Relaxed crystal structures

Zn(NO3)2 (R-3), relaxed in HSE06+D3:
{"group": "R-3", "cell": {"a": 4.735, "c": 15.833}, "sites": [["Zn", "3a", 0, 0, 0], ["N", "6c", 0, 0, 0.2593], ["O", "18f", 0.3991, 0.0782, 0.0748]]}

Zn(NO2)F3 (P63/m), relaxed in HSE06+D3:
{"group": "P6_3/m", "cell": {"a": 6.248, "c": 5.418}, "sites": [["Zn", "2b", 0, 0, 0], ["N", "2c", "1/3", "2/3", 0.25], ["O", "4f", "1/3", "2/3", 0.454], ["F", "6h", 0.2465, 0.2437, 0.25]]}

Zn2NOF5 (P31m), relaxed in HSE06+D3:
{"group": "P31m", "cell": {"a": 6.032, "c": 3.888}, "sites": [["Zn", "2b", "1/3", "2/3", 0], ["F", "2b", "1/3", "2/3", 0.5018], ["F", "3c", 0.3385, 0, 0.0079], ["N", "1a", 0, 0, 0.2444], ["O", "1a", 0, 0, 0.5187]]}

ZnN2O2F4 (C2/m), relaxed in HSE06+D3:
{"group": "C2/m", "cell": {"a": 13.099, "b": 4.196, "c": 3.998, "beta": 98.85}, "sites": [["Zn", "2a", 0, 0, 0], ["N", "4i", 0.3352, 0, 0.1523], ["O", "4i", 0.3512, 0, 0.4227], ["F", "2b", 0, 0.5, 0], ["F", "2c", 0, 0, 0.5], ["F", "4i", 0.1576, 0, 0.0488]]}

RbZn2N2O2F7 (C2/m), relaxed in HSE06+D3:
{"group": "C2/m", "cell": {"a": 21.29, "b": 4.166, "c": 4.042, "beta": 95.33}, "sites": [["Rb", "2d", 0, 0.5, 0.5], ["Zn", "4i", 0.0967, 0, 0.0527], ["F", "2a", 0, 0, 0], ["F", "4i", 0.5989, 0, 0.0421], ["F", "4i", 0.0959, 0, 0.547], ["F", "4i", 0.1924, 0, 0.0635], ["N", "4i", 0.3024, 0, 0.1345], ["O", "4i", 0.3112, 0, 0.3996]]}

ZnAlNOF6 (P3), relaxed in HSE06+D3:
{"group": "P3", "cell": {"a": 5.238, "c": 5.557}, "sites": [["Zn", "1b", "1/3", "2/3", 0], ["Al", "1c", "2/3", "1/3", 0.0135], ["F", "3d", 0.4108, 0.3825, 0.2053], ["F", "3d", 0.6411, 0.6059, 0.833], ["N", "1a", 0, 0, 0.3586], ["O", "1a", 0, 0, 0.5497]]}

AlNOF4 (P21), relaxed in HSE06+D3:
{"group": "P2_1", "cell": {"a": 5.063, "b": 5.035, "c": 6.253, "beta": 95.48}, "sites": [["Al", "2a", 0.2501, 0, 0.0005], ["N", "2a", 0.3348, 0.6149, 0.5255], ["O", "2a", 0.2026, 0.4577, 0.5554], ["F", "2a", 0.0429, 0.7106, 0.0424], ["F", "2a", 0.2302, 0.9376, 0.7206], ["F", "2a", 0.278, 0.0635, 0.2792], ["F", "2a", 0.4564, 0.2894, 0.957]]}

ZnGaNOF6 (P3), relaxed in HSE06+D3:
{"group": "P3", "cell": {"a": 5.339, "c": 5.528}, "sites": [["Zn", "1b", "1/3", "2/3", 0], ["Ga", "1c", "2/3", "1/3", 0.0077], ["F", "3d", 0.4043, 0.3864, 0.2085], ["F", "3d", 0.6319, 0.6106, 0.8211], ["N", "1a", 0, 0, 0.3551], ["O", "1a", 0, 0, 0.5472]]}

ZnAlNOF6 (P3), relaxed in r2SCAN+D3:
{"group": "P3", "cell": {"a": 5.217, "c": 5.519}, "sites": [["Zn", "1b", "1/3", "2/3", 0], ["Al", "1c", "2/3", "1/3", 0.016], ["F", "3d", 0.4129, 0.3868, 0.2111], ["F", "3d", 0.6454, 0.6103, 0.8358], ["N", "1a", 0, 0, 0.3474], ["O", "1a", 0, 0, 0.5423]]}

ZnAlNOF6 (Ima2), relaxed in HSE06+D3:
{"group": "Ima2", "cell": {"a": 7.221, "b": 9.917, "c": 7.049}, "sites": [["Zn", "4a", 0, 0, 0.25], ["Al", "4b", 0.25, 0.7494, 0.0035], ["F", "4b", 0.25, 0.7027, 0.2543], ["F", "4b", 0.25, 0.1016, 0.2575], ["F", "8c", 0.4284, 0.87, 0.0474], ["F", "8c", 0.4258, 0.8745, 0.4618], ["N", "4b", 0.25, 0.2831, 0.1008], ["O", "4b", 0.25, 0.3631, 0.2017]]}

ZnAlNOF6 (Pnma), relaxed in HSE06+D3:
{"group": "Pnma", "cell": {"a": 7.17, "b": 7.042, "c": 9.573}, "sites": [["Al", "4a", 0, 0, 0], ["Zn", "4c", 0.2885, 0.25, 0.2307], ["F", "4c", 0.9641, 0.25, 0.9612], ["F", "4c", 0.0566, 0.25, 0.3567], ["F", "8d", 0.2188, 0.0539, 0.0839], ["F", "8d", 0.8813, 0.025, 0.162], ["N", "4c", 0.0862, 0.25, 0.5713], ["O", "4c", -0.0479, 0.25, 0.6196]]}
